Relaxed structures: I4/mmm In(001) on Pbam Ru5Si3(010)

8 cells of In(001) on 4 of Ru5Si3(010), with [010] along [101]; the film is strained by −0.2% and −3.7% in the plane and +4.5% along its normal. The learned potential PET-MAD placed the film on the substrate, for up to three pairs of terminations. DFT then relaxed up to 6 Å on each side of the interface, with the rest of the substrate held and the rest of the film rigid, and the same atoms of each slab alone.

The interface (In40Ru60Si36), relaxed in r2SCAN+rVV10:
136
Lattice="4.0162 5.2316 0 -12.0485 5.2316 0 0 0 38.4" pbc="T T F"
Si -8.032 5.194 6.732
Si -4.016 5.194 6.732
Si 0 5.194 6.732
Si -8.032 10.425 6.732
Ru -4.014 2.482 6.816
Ru 0.002 2.482 6.816
Ru -8.03 7.714 6.816
Ru -4.014 7.714 6.816
Ru -10.039 4.418 7.658
Ru -6.022 4.418 7.658
Ru -2.006 4.418 7.658
Ru 2.01 4.418 7.658
Si -2.006 2.003 8.073
Si -10.038 7.235 8.073
Si -6.022 7.235 8.073
Si -2.006 7.235 8.073
Ru 0 0.781 8.954
Ru -8.032 6.012 8.954
Ru -4.016 6.012 8.954
Ru 0 6.012 8.954
Ru -4.017 3.409 9.359
Ru -0.001 3.409 9.359
Ru -8.034 8.64 9.359
Ru -4.017 8.64 9.359
Si -10.04 4.576 10.145
Si -6.023 4.576 10.145
Si -2.007 4.576 10.145
Si 2.009 4.576 10.145
Ru -2.008 1.747 10.506
Ru -10.04 6.979 10.506
Ru -6.024 6.979 10.506
Ru -2.008 6.979 10.506
Si -4.016 2.618 11.578
Si 0 2.618 11.578
Ru -8.034 5.219 11.566
Ru -4.017 5.219 11.566
Ru -0.001 5.219 11.566
Si -8.032 7.849 11.578
Si -4.016 7.849 11.578
Ru -8.034 10.45 11.566
Ru -6.024 3.482 12.626
Ru -2.008 3.482 12.626
Ru 2.008 3.482 12.626
Ru -6.024 8.714 12.626
Si -10.04 5.912 12.891
Si -6.024 5.912 12.891
Si -2.008 5.911 12.891
Si 2.008 5.912 12.891
Ru -4.016 1.791 13.776
Ru 0 1.791 13.776
Ru -8.032 7.023 13.776
Ru -4.016 7.023 13.776
Ru -8.032 4.407 14.225
Ru -4.016 4.407 14.225
Ru 0 4.407 14.225
Ru -8.032 9.639 14.225
Si -6.019 3.18 15.004
Si 2.007 3.2 15.02
Si -2.007 3.284 15.075
Si -6.025 8.582 15.103
Ru -2.006 0.871 15.321
Ru -6.019 6.18 15.299
Ru -2.002 6.035 15.389
Ru -10.043 6.05 15.41
Ru -4.052 2.582 16.432
Si -8.12 5.229 16.445
Si -3.919 5.227 16.439
Si -0.093 5.152 16.449
Ru 0.02 2.591 16.471
Ru -8.051 7.849 16.493
Ru -3.971 7.838 16.457
Si -7.934 10.415 16.475
Ru -6.013 4.489 17.274
Ru 2.007 4.405 17.361
Si -2.031 1.737 17.597
Ru -2.056 4.13 17.589
Si -5.997 7.047 17.646
Ru -5.973 9.431 17.651
Si -10.038 7.25 17.844
Si -1.994 7.252 17.826
Ru -0.091 5.998 18.632
Ru 0.028 0.804 18.678
Ru -8.023 6.014 18.684
Ru -3.923 6.004 18.688
Ru -7.494 3.358 19.237
Ru -4.482 3.377 19.176
Ru 0.198 3.435 19.214
Ru -8.25 8.633 19.262
Si 2.076 5.008 19.611
Si -5.99 5.169 19.569
Ru -2.183 2.222 19.934
Si -2.023 4.597 19.855
Si -10.185 4.748 19.909
Ru -5.862 7.614 20.037
Ru -10.055 6.982 20.393
Ru -1.901 6.755 20.644
In 0.305 5.376 21.489
In -7.73 6.308 21.487
In -4.276 5.967 21.594
In -0.325 2.243 21.723
In -3.886 3.067 21.904
In -7.058 3.574 21.977
In -9.1 9.069 22.053
In -6.032 8.435 22.732
In -10.245 6.039 23.067
In -1.812 6.133 23.47
In -5.87 5.489 24.328
In 0.865 4.538 24.412
In -0.72 1.565 24.668
In -3.21 3.573 24.686
In -8.335 7.61 24.727
In -3.79 8.1 24.815
In -5.53 3.228 26.904
In -1.012 3.882 26.904
In -8.04 5.19 26.904
In -3.522 5.844 26.904
In 0.997 6.498 26.904
In -10.55 7.152 26.904
In -6.032 7.806 26.904
In -8.542 9.768 26.904
In -0.762 1.588 29.323
In -3.272 3.549 29.323
In 1.246 4.204 29.323
In -10.301 4.857 29.323
In -5.782 5.511 29.323
In -1.264 6.165 29.323
In -8.293 7.473 29.323
In -3.774 8.127 29.323
In -5.531 3.226 31.752
In -1.013 3.88 31.752
In -8.041 5.188 31.752
In -3.523 5.842 31.752
In 0.995 6.496 31.752
In -10.552 7.15 31.752
In -6.033 7.804 31.752
In -8.543 9.766 31.752

The strained slab of I4/mmm In(001) alone (In40), relaxed in r2SCAN+rVV10:
40
Lattice="4.0162 5.2316 0 -12.0485 5.2316 0 0 0 23.04" pbc="T T F"
In -5.494 3.243 6.673
In -0.975 3.897 6.673
In -8.004 5.205 6.673
In -3.486 5.859 6.673
In 1.033 6.513 6.673
In -10.514 7.167 6.673
In -5.996 7.82 6.673
In -8.506 9.782 6.673
In -0.724 1.607 9.101
In -3.234 3.568 9.101
In 1.284 4.223 9.101
In -10.263 4.876 9.101
In -5.745 5.53 9.101
In -1.226 6.184 9.101
In -8.255 7.492 9.101
In -3.736 8.146 9.101
In -5.49 3.243 11.519
In -0.972 3.897 11.519
In -8.001 5.205 11.519
In -3.482 5.859 11.519
In 1.036 6.512 11.519
In -10.511 7.166 11.519
In -5.993 7.82 11.519
In -8.503 9.782 11.519
In -0.723 1.602 13.938
In -3.233 3.564 13.938
In 1.285 4.218 13.938
In -10.261 4.872 13.938
In -5.743 5.526 13.938
In -1.225 6.18 13.938
In -8.253 7.488 13.938
In -3.735 8.142 13.938
In -5.492 3.241 16.367
In -0.974 3.895 16.367
In -8.002 5.203 16.367
In -3.484 5.856 16.367
In 1.034 6.51 16.367
In -10.512 7.164 16.367
In -5.994 7.818 16.367
In -8.504 9.78 16.367

The interface (In40Ru60Si36), relaxed in r2SCAN+rVV10:
136
Lattice="4.0162 5.2316 0 -12.0485 5.2316 0 0 0 38.4" pbc="T T F"
Ru -10.039 4.869 6.667
Ru -6.023 4.869 6.667
Ru -2.007 4.869 6.667
Ru 2.009 4.869 6.667
Si -2.009 2.356 6.752
Si -10.042 7.587 6.752
Si -6.026 7.587 6.752
Si -2.009 7.587 6.752
Ru 0.003 0.761 7.436
Ru -8.029 5.993 7.436
Ru -4.013 5.993 7.436
Ru 0.003 5.993 7.436
Ru -4.018 3.302 7.849
Ru -0.002 3.302 7.849
Ru -8.034 8.534 7.849
Ru -4.018 8.534 7.849
Si -10.039 4.409 8.934
Si -6.023 4.409 8.934
Si -2.007 4.409 8.934
Si 2.009 4.409 8.934
Ru -2.008 1.724 9.106
Ru -10.04 6.956 9.106
Ru -6.024 6.956 9.106
Ru -2.008 6.956 9.106
Si -4.016 2.628 10.131
Si 0.001 2.628 10.131
Ru -8.032 5.2 10.05
Ru -4.016 5.2 10.05
Ru 0 5.2 10.05
Si -8.032 7.86 10.131
Si -4.016 7.86 10.131
Ru -8.032 10.432 10.05
Ru -6.024 3.492 11.226
Ru -2.007 3.492 11.226
Ru 2.009 3.492 11.226
Ru -6.024 8.724 11.226
Si -10.04 5.912 11.452
Si -6.024 5.912 11.452
Si -2.008 5.911 11.452
Si 2.008 5.912 11.452
Ru -4.016 1.791 12.337
Ru 0 1.791 12.337
Ru -8.032 7.023 12.337
Ru -4.016 7.023 12.337
Ru -8.032 4.407 12.786
Ru -4.016 4.407 12.786
Ru 0 4.407 12.786
Ru -8.032 9.639 12.786
Si -6.024 3.296 13.671
Si -2.008 3.296 13.671
Si 2.008 3.296 13.671
Si -6.024 8.527 13.671
Ru -10.04 6.098 13.936
Ru -6.024 6.098 13.936
Ru -2.008 6.098 13.936
Ru 2.008 6.098 13.936
Ru -4.069 2.613 14.994
Ru 0.053 2.615 14.994
Si -8.01 5.235 14.986
Si -4.047 5.231 14.982
Si 0.03 5.229 14.981
Si 3.991 5.236 14.984
Ru -8.085 7.847 15.003
Ru -3.97 7.85 14.994
Ru -2.009 4.28 15.956
Ru -6.027 9.512 15.968
Si -2.006 1.894 16.288
Ru -6.032 4.518 16.26
Ru 2.011 4.524 16.265
Si -6.025 7.125 16.297
Si -10.039 7.345 16.427
Si -2.012 7.335 16.403
Ru 0.183 0.77 17.211
Ru -8.213 6.004 17.213
Ru -3.844 6.003 17.198
Ru -0.176 5.999 17.198
Ru -3.944 3.377 17.629
Ru -0.076 3.369 17.631
Ru -4.098 8.611 17.646
Ru -7.96 8.607 17.655
Si -10.044 4.704 18.382
Si -2.008 4.693 18.356
Ru -2.013 1.395 18.644
Ru -6.025 6.63 18.658
Si -6.023 4.285 18.751
Si 2.001 4.286 18.755
Ru -10.046 7.125 19.001
Ru -2.015 7.12 18.955
Si -3.847 2.434 19.74
Si -0.195 2.467 19.768
Ru -3.893 5.098 19.837
Ru -0.124 5.067 19.848
Si -7.843 7.671 19.774
Si -4.204 7.679 19.77
Ru -8.136 5.088 19.866
Ru -7.931 10.348 19.861
In -2.014 0.877 21.444
In -6 5.976 21.452
In -2.002 6.275 21.54
In -10.065 6.249 21.605
In -3.656 3.716 22.201
In -8.086 8.973 22.223
In -8.186 3.755 22.254
In 0.007 3.835 22.296
In -2.369 7.583 24.144
In -3.389 1.482 24.192
In -6.211 7.861 24.201
In 0.494 1.751 24.355
In -5.165 5.116 24.367
In -8.752 5.666 24.538
In -1.878 4.389 24.636
In 2.538 4.452 24.658
In -1.792 1.809 26.936
In -4.302 3.771 26.936
In 0.216 4.425 26.936
In -11.33 5.079 26.936
In -6.812 5.732 26.936
In -2.294 6.386 26.936
In -9.322 7.694 26.936
In -4.804 8.348 26.936
In 0.466 2.13 29.356
In -6.563 3.438 29.356
In -2.044 4.092 29.356
In 2.474 4.746 29.356
In -9.073 5.4 29.356
In -4.554 6.054 29.356
In -0.036 6.708 29.356
In -7.065 8.016 29.356
In -1.793 1.807 31.784
In -4.303 3.769 31.784
In 0.215 4.422 31.784
In -11.332 5.077 31.784
In -6.814 5.73 31.784
In -2.295 6.384 31.784
In -9.324 7.692 31.784
In -4.805 8.346 31.784

The interface (In40Ru60Si36), relaxed in r2SCAN+rVV10:
136
Lattice="4.0162 5.2316 0 -12.0485 5.2316 0 0 0 38.4" pbc="T T F"
Ru -0.003 0.756 6.612
Ru -8.035 5.988 6.612
Ru -4.019 5.988 6.612
Ru -0.003 5.988 6.612
Ru -4.019 3.445 6.81
Ru -0.002 3.445 6.81
Ru -8.035 8.677 6.81
Ru -4.019 8.677 6.81
Ru -2.009 1.643 7.75
Si -10.042 4.412 7.673
Si -6.026 4.412 7.673
Si -2.01 4.412 7.673
Si 2.007 4.412 7.673
Ru -10.041 6.874 7.75
Ru -6.025 6.874 7.75
Ru -2.009 6.874 7.75
Si -4.017 2.653 9.008
Si -0.001 2.653 9.008
Si -8.033 7.884 9.008
Si -4.017 7.884 9.008
Ru 0 0.028 9.056
Ru -8.032 5.26 9.056
Ru -4.016 5.26 9.056
Ru 0 5.26 9.056
Ru -6.024 3.442 10.013
Ru -2.008 3.442 10.013
Ru 2.008 3.442 10.013
Ru -6.024 8.674 10.013
Si -10.041 5.881 10.375
Si -6.024 5.881 10.375
Si -2.008 5.881 10.375
Si 2.008 5.881 10.375
Ru -4.017 1.802 11.215
Ru -0.001 1.802 11.215
Ru -8.034 7.034 11.215
Ru -4.017 7.034 11.215
Ru -8.032 4.407 11.674
Ru -4.016 4.407 11.674
Ru 0 4.407 11.674
Ru -8.032 9.639 11.674
Si -6.024 3.296 12.559
Si -2.008 3.296 12.559
Si 2.008 3.296 12.559
Si -6.024 8.527 12.559
Ru -10.04 6.098 12.824
Ru -6.024 6.098 12.824
Ru -2.008 6.098 12.824
Ru 2.008 6.098 12.824
Si 0 0 13.893
Ru -4.016 2.616 13.893
Ru 0 2.616 13.893
Si -8.032 5.232 13.893
Si -4.016 5.232 13.893
Si 0 5.232 13.893
Ru -8.032 7.847 13.893
Ru -4.016 7.847 13.893
Ru -10.04 4.366 14.958
Ru -6.024 4.361 14.953
Ru -2.009 4.364 14.956
Ru 2.007 4.363 14.954
Si -2.01 1.917 15.168
Si -10.04 7.148 15.167
Si -2.011 7.147 15.168
Si -6.026 7.154 15.174
Ru -0.003 0.839 16.1
Ru -8.026 6.072 16.103
Ru -4.024 6.073 16.103
Ru -0.003 6.073 16.1
Ru -4.016 3.458 16.58
Ru 0 3.455 16.576
Ru -8.034 8.686 16.581
Ru -4.013 8.686 16.579
Si -10.04 4.553 17.411
Si -6.025 4.576 17.4
Si -2.011 4.565 17.408
Si 2.009 4.558 17.407
Ru -2.011 1.799 17.671
Ru -10.041 7.022 17.668
Ru -6.027 7.048 17.689
Ru -2.013 7.036 17.672
Ru 0.003 5.282 18.749
Ru -0.001 0.046 18.769
Si -4.02 2.608 18.84
Si -0.004 2.6 18.832
Ru -8.033 5.275 18.76
Ru -4.027 5.29 18.761
Si -8.039 7.842 18.851
Si -4.018 7.847 18.856
Si -2.018 0.877 19.844
Si -2.008 6.118 19.849
Ru 1.993 3.44 19.925
Ru -6.018 3.459 19.934
Ru -2.008 3.483 19.905
Si -10.037 6.125 19.856
Si -6.036 6.118 19.863
Ru -6.027 8.699 19.951
In -8.042 4.648 21.548
In -0.003 4.62 21.518
In -3.996 4.659 21.53
In -8.039 9.917 21.523
In -1.977 2.222 22.327
In -6.184 7.439 22.372
In -9.949 7.489 22.407
In -1.916 7.491 22.363
In -4.075 6.449 24.149
In 2.647 5.146 24.172
In -0.346 5.867 24.22
In -9.812 5.074 24.294
In -6.773 4.407 24.383
In -3.431 3.588 24.533
In 0.021 2.775 24.598
In -7.862 7.851 24.768
In -2.69 1.979 27.032
In 1.828 2.633 27.032
In -5.201 3.941 27.032
In -0.682 4.595 27.032
In 3.836 5.249 27.032
In -7.711 5.903 27.032
In -3.192 6.557 27.032
In -5.703 8.519 27.032
In -0.433 2.301 29.452
In -7.461 3.608 29.452
In -2.943 4.263 29.452
In 1.575 4.916 29.452
In -9.971 5.57 29.452
In -5.453 6.224 29.452
In -0.935 6.878 29.452
In -7.963 8.186 29.452
In -2.692 1.977 31.881
In 1.826 2.631 31.881
In -5.202 3.939 31.881
In -0.684 4.593 31.881
In 3.834 5.247 31.881
In -7.712 5.901 31.881
In -3.194 6.555 31.881
In -5.704 8.517 31.881
